Relaxed structures: amorphous Co67Si20P13

A learned potential made each cell by melting and quenching, and DFT then relaxed it at 0 K.

A cell of the glass, with its volume free (67 Co, 13 P and 20 Si atoms), relaxed in r2SCAN:
100
Lattice="10.285 0 0 0 10.285 0 0 0 10.285" pbc="T T T"
Co 1.393 1.848 0.147
Co 9.412 8.409 0.184
Co 7.737 6.508 0.27
Co 3.908 1.454 0.377
Co 6.543 8.61 0.466
P 2.021 5.752 0.551
Co 2.942 7.714 0.575
Co 6.193 4.857 0.741
Co 0.421 4.282 0.841
Co 7.106 2.493 0.852
Co 2.849 3.695 1.026
Co 7.948 0.1 1.337
P 4.924 7.132 1.342
P 4.948 3.106 1.369
Co 9.343 2.324 1.458
Si 0.935 8.147 1.526
Co 4.568 9.377 1.497
Si 2.585 0.09 1.746
Co 0.295 0.103 1.939
Si 8.339 4.484 1.916
P 8.122 8.272 2.001
Co 5.699 0.987 2.146
Co 9.489 6.579 2.131
Si 1.178 2.392 2.386
Co 4.459 5.24 2.505
Co 6.742 6.633 2.503
Co 1.845 6.367 2.718
Co 3.497 2.077 2.833
Co 6.345 3.455 3.009
Si 7.741 1.668 3.102
Co 0.101 4.315 3.229
Co 6.463 9.206 3.191
Si 2.585 4.313 3.258
Co 4.455 7.598 3.474
Co 0.896 8.458 3.818
P 9.678 9.943 3.841
Co 4.098 9.963 3.831
Co 1.685 0.591 3.881
Co 9.8 1.858 4.071
P 5.911 5.244 4.096
Co 8.114 5.243 4.127
Si 10.134 6.384 4.274
Co 8.543 8.051 4.274
Co 5.761 1.365 4.551
Co 4.416 3.563 4.632
Co 1.762 2.876 4.686
P 2.5 7.155 4.748
Co 8.039 0.338 4.999
P 3.532 1.571 4.98
Co 6.378 7.236 5.042
Co 1.521 5.243 5.183
Co 7.607 2.858 5.315
Si 9.735 3.865 5.306
Co 4.153 5.783 5.312
Si 2.308 9.44 5.424
Si 6.085 9.457 5.502
Co 4.105 8.205 5.882
Co 0.104 10.007 5.954
Co 6.49 4.939 6.149
Si 8.324 6.402 6.164
Co 0.404 7.513 6.197
Co 4.271 0.226 6.483
Co 1.978 1.281 6.543
Si 9.139 1.654 6.599
Si 2.882 3.97 6.555
Co 8.122 8.748 6.638
Co 5.003 2.626 6.718
Co 0.767 3.289 7.03
Co 6.793 0.883 7.091
Co 2.629 6.432 7.098
Si 5.369 6.773 7.09
Co 8.748 4.323 7.34
Si 0.49 5.546 7.403
P 6.905 3.276 7.539
Co 2.135 9.195 7.606
Co 4.564 4.806 7.733
Co 5.712 8.998 7.866
Si 10.182 8.913 8.101
Co 0.199 0.936 8.223
Co 9.041 6.9 8.234
P 4.842 1.083 8.39
Co 3.21 2.768 8.578
Co 6.871 5.37 8.574
P 2.366 0.787 8.728
P 3.308 7.697 8.658
P 7.16 7.742 8.809
Co 8.082 9.832 8.827
Co 8.182 2.016 8.879
Co 1.937 4.671 8.974
Si 10.267 3.177 9.128
Co 1.186 7.195 9.059
Co 5.651 2.999 9.279
Co 3.914 9.599 9.45
Co 5.133 6.875 9.477
Co 8.364 4.154 9.919
Si 4.206 4.763 9.865
Co 6.208 0.57 9.993
Co 1.345 9.59 10.042
Si 9.857 6.03 10.131
Si 9.617 0.594 10.217

A cell of the glass, with its volume free (67 Co, 13 P and 20 Si atoms), relaxed in r2SCAN:
100
Lattice="10.3295 0 0 0 10.3295 0 0 0 10.3295" pbc="T T T"
Si 6.452 1.371 0.117
Co 2.768 5.744 0.081
Co 5.756 7.847 0.084
P 7.315 4.815 0.243
Co 8.029 6.94 0.507
Co 2.049 0.665 0.623
Co 2.476 3.125 0.672
Co 3.179 8.377 0.84
Co 9.718 0.521 1.077
Si 8.534 2.599 1.099
Si 1.071 4.812 1.241
Co 5.154 10.168 1.196
Co 0.579 7.211 1.282
Co 6.172 3.27 1.355
Co 9.173 4.902 1.432
P 4.386 6.53 1.389
P 9.044 8.733 1.399
P 3.833 1.624 1.5
Co 4.241 4.448 2.071
Co 6.96 8.672 2.071
Co 7.37 0.912 2.241
Co 6.463 5.916 2.161
Co 0.276 2.915 2.486
P 0.969 0.707 2.626
Co 2.568 6.257 2.616
P 1.865 8.459 2.697
Co 4.737 8.209 2.752
Co 3.122 10.241 2.851
Si 2.513 3.474 2.985
Co 8.769 6.997 2.97
Co 10.137 9.17 3.127
Co 8.006 3.367 3.179
Si 5.551 10.243 3.449
Co 4.466 2.133 3.46
Si 5.798 4.065 3.621
P 9.506 4.911 3.588
Co 0.736 7.023 3.97
Si 6.721 7.514 3.984
Co 4.789 6.162 4.096
Co 9.622 1.012 4.157
P 7.536 1.657 4.309
Co 1.848 1.813 4.307
Co 1.162 4.49 4.438
Co 7.699 9.632 4.414
Co 7.392 5.465 4.517
Co 3.074 8.138 4.498
P 2.696 5.919 4.826
Co 1.259 9.722 4.978
Si 3.547 0.456 5.095
Co 3.804 3.889 5.168
Si 9.669 8.353 5.281
Co 5.262 8.696 5.33
Co 5.805 0.95 5.434
Co 9.283 3.493 5.453
Co 9.532 6.036 5.488
Co 6.637 3.304 5.597
Si 1.442 3.096 6.129
Co 7.646 7.713 6.147
Si 5.948 6.221 6.177
Co 8.263 1.274 6.339
P 10.248 0.561 6.378
Co 1.322 6.845 6.368
Co 3.846 6.798 6.465
P 6.846 9.767 6.493
Si 2.821 8.81 6.729
Co 1.964 0.937 6.846
Co 7.807 5.022 6.883
Si 5.033 2.399 7.044
Co 4.378 0.076 7.239
Si 10.13 4.825 7.317
Co 0.611 9.019 7.406
Co 5.059 4.664 7.525
P 7.979 2.985 7.583
Co 3.076 3.131 7.616
Co 9.457 7.154 7.598
Co 10.243 2.471 7.707
Co 5.781 8.266 7.743
Si 2.813 5.382 7.847
Co 8.581 9.684 7.869
Co 6.459 0.833 8.166
Co 6.795 6.117 8.611
Co 1.504 7.164 8.816
Co 2.631 9.819 8.801
Co 3.954 7.27 8.895
P 7.638 8.027 8.912
Co 0.213 0.386 9.028
Si 1.953 1.874 8.994
Co 1.16 4.387 9.047
Co 6.388 3.28 9.129
Co 8.502 1.508 9.276
Co 8.898 4.106 9.255
Si 4.785 9.604 9.368
Si 3.982 3.853 9.539
Co 4.247 1.572 9.622
Co 9.667 8.353 9.651
Si 10.03 6.039 9.767
Co 5.312 5.403 10.176
Co 0.188 2.538 10.3
Si 1.228 9.031 10.307
Co 7.579 9.748 10.304

A cell of the glass, with its volume free (67 Co, 13 P and 20 Si atoms), relaxed in r2SCAN:
100
Lattice="10.2843 0 0 0 10.2843 0 0 0 10.2843" pbc="T T T"
Co 1.405 3.897 0.09
Si 1.529 1.517 0.165
Co 9.65 2.355 0.428
Co 3.496 2.67 0.612
Si 5.475 3.862 0.703
Co 3.531 5.213 0.732
Co 6.629 5.833 0.699
Si 7.381 9.009 0.668
Co 5.897 1.559 1.119
Co 1.046 7.967 1.103
P 1.437 5.766 1.29
Co 5.19 9.254 1.262
P 4.792 7.144 1.447
Co 8.192 0.656 1.498
P 8.9 6.355 1.515
Co 0.656 0.121 1.756
Co 7.509 3.383 1.799
Co 9.906 4.431 1.876
Co 3.196 0.72 1.98
Co 9.137 8.517 2.19
Co 1.345 2.619 2.289
Co 6.826 7.451 2.419
Co 2.85 6.692 2.629
Si 2.522 8.94 2.573
Si 9.398 2.179 2.69
Co 5.156 5.435 2.719
Co 4.716 2.763 2.791
Si 3.027 4.215 2.77
Si 5.163 0.346 3.102
Co 7.834 5.494 3.21
Co 0.317 6.573 3.19
Co 7.173 9.521 3.302
Co 7.049 1.675 3.44
Co 4.743 8.187 3.514
Si 1.543 0.802 3.672
Co 9.386 0.181 3.765
Si 6.382 3.895 3.893
P 0.435 4.11 3.888
Co 8.552 3.554 4.339
P 10.164 8.444 4.341
Co 2.539 2.74 4.534
Co 3.395 10.132 4.507
P 3.861 6.456 4.637
Co 8.328 7.322 4.582
Co 2.045 5.291 4.687
Co 4.401 4.277 4.833
Co 2.047 7.854 4.842
Si 4.561 1.89 4.929
Co 0.212 2.164 4.897
Co 6.02 6.21 5.024
P 6.441 8.365 5.057
Co 9.869 5.51 5.342
Co 5.992 0.241 5.428
Si 8.174 1.478 5.373
Co 0.95 10.009 5.541
Co 8.261 9.506 5.8
Co 6.41 2.812 5.927
Si 7.764 5.12 5.937
Co 4.529 8.1 6.127
P 2.798 9.454 6.501
Si 1.74 1.674 6.596
Co 9.185 3.326 6.726
Co 1.485 3.963 6.705
Si 1.193 6.224 6.686
Co 10.026 8.006 6.651
Co 3.765 2.96 6.791
Co 3.503 5.667 6.756
Co 9.699 0.859 6.86
Si 5.463 4.613 6.856
Co 7.415 7.423 6.894
Si 4.992 1.104 7.337
Si 6.327 9.361 7.433
Co 7.405 1.329 7.641
Co 9.051 5.817 7.785
Co 2.118 7.89 7.835
Co 7.242 3.934 8.051
Co 1.031 10.048 8.131
P 4.185 7.177 8.159
Co 8.502 9.296 8.236
Co 4.134 9.415 8.301
Co 0.637 2.311 8.476
P 0.179 4.366 8.532
Co 2.957 1.406 8.593
P 7.137 6.023 8.8
Si 3.28 3.708 8.869
Co 2.346 5.692 8.897
P 0.185 7.988 8.926
P 9.192 1.07 8.958
Co 5.303 2.61 8.98
Co 5.053 5.321 8.977
Co 6.006 7.852 9.32
Co 6.356 0.123 9.491
Si 7.437 2.445 9.863
Co 0.195 6.068 9.902
Co 8.484 7.357 9.932
Co 8.541 4.616 10.048
Si 4.247 0.533 10.169
Co 3.421 7.601 10.154
Co 2.243 9.6 10.153
Co 9.756 9.66 10.257

A cell of the glass, with its volume free (67 Co, 13 P and 20 Si atoms), relaxed in r2SCAN:
100
Lattice="10.312 0 0 0 10.312 0 0 0 10.312" pbc="T T T"
Co 2.873 7.885 0.007
Co 9.335 9.805 0.188
Co 5.544 4.767 0.366
Co 1.52 10.113 0.433
Co 10.114 6.174 0.462
Co 1.208 3.967 0.615
Co 3.779 0.927 0.717
Si 8.603 1.676 0.879
Co 9.175 3.843 1.093
P 2.049 6.042 1.075
Co 6.705 7.171 1.168
Co 6.432 1.028 1.287
Co 4.313 6.524 1.288
Co 5.145 9.125 1.267
P 7.384 9.281 1.379
Co 0.995 7.957 1.474
Si 7.032 3.41 1.671
Co 0.382 1.826 1.783
Co 4.882 2.886 1.919
Si 8.275 5.77 1.948
Si 3.025 9.128 1.9
Si 2.57 2.521 1.953
Co 9.001 7.985 2.122
P 0.219 9.954 2.134
Co 3.156 4.688 2.393
Co 8.584 0.297 2.593
Co 5.789 5.095 2.791
Co 0.458 5.91 2.788
Si 4.686 0.762 2.86
Co 2.115 0.493 3.037
Si 10.31 3.661 2.993
Si 5.184 7.493 3.126
Co 2.823 7.155 3.184
Co 8.109 4.186 3.523
Co 6.512 9.502 3.48
Co 6.459 2 3.809
Co 7.288 6.743 3.859
Co 4.047 9.299 3.999
Co 1.891 2.977 4.115
Si 4.345 3.509 4.064
P 9.371 7.309 4.13
Co 10.22 9.392 4.224
Si 2.259 5.298 4.413
P 2.002 8.838 4.405
Co 9.485 2.146 4.518
P 8.046 0.43 4.69
Co 4.522 5.813 4.723
Co 3.729 1.386 4.909
Si 1.165 1.014 5.037
Co 0.123 4.585 5.069
Co 0.916 7.078 5.077
Co 6.273 4.042 5.376
Co 5.651 8.012 5.394
Co 8.025 8.687 5.502
Co 5.829 0.1 5.626
P 8.464 3.84 5.628
P 6.696 6.093 5.845
Co 3.34 7.69 5.778
Co 8.925 6.393 6.043
Co 7.578 1.957 6.214
P 1.431 3.335 6.235
Co 3.587 3.595 6.222
Co 9.641 0.384 6.349
Si 5.313 2.173 6.369
Si 3.436 10.023 6.399
Co 1.227 9.122 6.613
Co 2.251 5.585 6.656
Co 1.706 1.294 7.143
Co 9.799 2.793 7.127
Co 4.818 6.288 7.135
P 0.713 7.031 7.216
P 7.026 9.451 7.27
Co 7.864 4.647 7.541
Co 4.944 8.865 7.63
Co 7.152 7.226 7.72
Co 9.031 8.91 7.962
Co 2.926 7.506 8.063
Co 6.139 0.955 8.155
Co 5.486 3.614 8.166
Si 8.416 1.077 8.27
Co 3.744 1.875 8.27
Si 3.548 4.789 8.314
Co 1.613 3.505 8.399
Co 9.434 6.358 8.388
Si 0.421 0.058 8.553
P 6.145 5.542 8.747
Co 2.775 9.852 8.673
Si 9.773 4.238 9.14
Co 1.591 5.805 9.156
Co 0.744 8.18 9.215
Co 5.1 7.356 9.512
P 4.801 10.022 9.532
Co 10.053 1.994 9.575
Co 7.542 2.94 9.592
Co 6.845 9.174 9.556
Si 1.977 1.798 9.81
Si 5.39 2.281 9.982
Co 7.894 5.428 9.966
Si 8.584 7.691 9.966
Co 3.506 3.566 10.241
